Relaxed crystal structures

Na2In2SiS6 (Cc), relaxed in r2SCAN+rVV10:
{"group": "Cc", "cell": {"a": 12.02, "b": 7.758, "c": 12.213, "beta": 108.63}, "sites": [["Na", "4a", 0, 0.0737, 0], ["Na", "4a", 0.2184, 0.3011, 0.6739], ["In", "4a", 0.0394, 0.4138, 0.3143], ["In", "4a", 0.3539, 0.0583, 0.0105], ["Si", "4a", 0.2936, 0.2221, 0.2559], ["S", "4a", 0.02, 0.2768, 0.4872], ["S", "4a", 0.2182, 0.0042, 0.3108], ["S", "4a", 0.2195, 0.2485, 0.074], ["S", "4a", 0.2531, 0.4466, 0.3385], ["S", "4a", 0.4163, 0.2036, 0.6283], ["S", "4a", 0.48, 0.2247, 0.3035]]}

Na3InS3 (C2/c), relaxed in r2SCAN+rVV10:
{"group": "C2/c", "cell": {"a": 15.806, "b": 13.432, "c": 7.34, "beta": 117.96}, "sites": [["Na", "4e", 0, 0.0635, 0.25], ["Na", "4e", 0, 0.7764, 0.25], ["Na", "8f", 0.0931, 0.4186, 0.046], ["Na", "8f", 0.2028, 0.0665, 0.0911], ["In", "8f", 0.1727, 0.2443, 0.598], ["S", "8f", 0.1061, 0.3895, 0.6836], ["S", "8f", 0.1166, 0.0889, 0.6751], ["S", "8f", 0.1468, 0.2352, 0.2333]]}
